Relaxed structures: Al0.0625Ga0.9375As/In0.125Al0.875P on GaAs(001)

Each layer is strained to the substrate's lattice, and an alloy is one quasirandom cell.

A superlattice of the two layers (Al22As24Ga22In4P24), relaxed in r2SCAN:
96
Lattice="7.9917 0 0 0 7.9917 0 0 0 33.0658" pbc="T T T"
Ga 0.021 4.013 0.722
Al 0.02 7.971 0.704
Ga 3.977 7.972 0.731
Ga 3.979 4.014 0.76
As 6.004 3.997 2.127
As 6.001 7.989 2.109
As 1.991 4.016 2.17
As 1.989 7.97 2.151
Ga 1.996 1.994 3.544
Ga 5.996 1.993 3.531
Ga 5.996 5.997 3.537
Ga 1.996 5.998 3.579
As 3.999 1.998 4.949
As 7.989 1.995 4.952
As 4.006 5.994 4.962
As 7.982 5.996 4.966
Ga 3.999 0.002 6.366
Ga 7.988 0.002 6.367
Ga 3.999 3.993 6.366
Ga 7.988 3.993 6.366
As 1.996 0 7.771
As 5.996 0.002 7.776
As 1.998 3.996 7.774
As 5.993 3.994 7.779
Ga 1.994 1.996 9.182
Ga 5.996 1.996 9.183
Ga 1.994 5.996 9.184
Ga 5.996 5.996 9.185
As 3.997 1.989 10.582
As 7.989 1.994 10.599
As 3.996 6.004 10.589
As 7.99 5.999 10.605
Ga 3.997 0.005 12.013
Al 7.987 0.005 12.021
Ga 3.998 3.993 11.97
Ga 7.988 3.993 12.007
As 1.998 0.013 13.423
As 5.99 0.005 13.438
As 2.019 3.987 13.385
As 5.97 3.993 13.4
Ga 2.02 2.017 14.834
Ga 5.966 2.015 14.842
Ga 2.02 5.98 14.79
Ga 5.965 5.978 14.827
As 0.001 2.099 16.205
As 0.017 5.894 16.159
As 3.99 2 16.302
As 3.97 5.994 16.258
Al 0.021 4.019 17.696
Al 3.976 4.017 17.698
In 0.024 7.973 17.681
Al 3.972 7.972 17.702
P 5.995 4.102 18.968
P 2.093 0 19.148
P 1.998 3.999 19.065
P 5.899 7.888 19.05
Al 2.013 2.012 20.427
In 5.98 2.017 20.413
Al 2.013 5.982 20.428
Al 5.979 5.979 20.421
P -0.001 5.993 21.739
P 0.095 1.998 21.819
P 3.9 2.006 21.844
P 3.997 5.981 21.763
Al 0.015 4.01 23.092
Al 3.983 4.009 23.097
Al 0.014 7.977 23.096
Al 3.982 7.976 23.101
P 5.995 0 24.408
P 2.009 4.006 24.409
P 5.985 3.994 24.385
P 1.997 7.982 24.432
Al 2.013 2.012 25.726
Al 5.98 2.011 25.722
Al 2.012 5.98 25.72
Al 5.979 5.979 25.715
P 0.001 2.093 26.999
P 0.009 5.897 26.973
P 3.997 1.996 27.079
P 3.984 5.994 27.053
Al 0.017 4.011 28.391
Al 3.984 4.01 28.389
In 0.021 7.977 28.404
Al 3.981 7.976 28.398
P 5.995 4.094 29.667
P 2.104 0.001 29.85
P 2.004 3.996 29.751
P 5.893 7.892 29.765
Al 2.02 2.02 31.121
In 5.976 2.022 31.123
Al 2.019 5.972 31.116
Al 5.976 5.969 31.117
P 0.004 5.988 32.418
P 0.103 2 32.509
P 3.897 2.016 32.549
P 3.995 5.971 32.46
